Relaxed crystal structures

CsEuCl3 (Pm-3m), relaxed in r2SCAN+rVV10:
{"group": "Pm-3m", "cell": {"a": 5.581}, "sites": [["Cs", "1a", 0, 0, 0], ["Eu", "1b", 0.5, 0.5, 0.5], ["Cl", "3c", 0, 0.5, 0.5]]}

CsPaSe3 (Pm-3m), relaxed in r2SCAN+rVV10:
{"group": "Pm-3m", "cell": {"a": 5.496}, "sites": [["Cs", "1a", 0, 0, 0], ["Pa", "1b", 0.5, 0.5, 0.5], ["Se", "3c", 0, 0.5, 0.5]]}

CsUSe3 (Pm-3m), relaxed in r2SCAN+rVV10:
{"group": "Pm-3m", "cell": {"a": 5.453}, "sites": [["Cs", "1a", 0, 0, 0], ["U", "1b", 0.5, 0.5, 0.5], ["Se", "3c", 0, 0.5, 0.5]]}

CsVO3 (Pm-3m), relaxed in r2SCAN+rVV10:
{"group": "Pm-3m", "cell": {"a": 3.952}, "sites": [["Cs", "1a", 0, 0, 0], ["V", "1b", 0.5, 0.5, 0.5], ["O", "3c", 0, 0.5, 0.5]]}

CsPaSe3 (Pnma), relaxed in r2SCAN+rVV10:
{"group": "Pnma", "cell": {"a": 9.857, "b": 4.245, "c": 16.403}, "sites": [["Cs", "4c", 0.4362, 0.25, 0.6757], ["Pa", "4c", 0.1667, 0.25, 0.4428], ["Se", "4c", 0.1803, 0.25, 0.0011], ["Se", "4c", 0.2713, 0.25, 0.2985], ["Se", "4c", 0.0198, 0.25, 0.5955]]}

CsPaSe3 (Cmcm), relaxed in r2SCAN+rVV10:
{"group": "Cmcm", "cell": {"a": 4.176, "b": 14.85, "c": 10.745}, "sites": [["Cs", "4c", 0, 0.2574, 0.25], ["Pa", "4a", 0, 0, 0], ["Se", "4c", 0, 0.9598, 0.25], ["Se", "8f", 0, 0.6202, 0.0401]]}
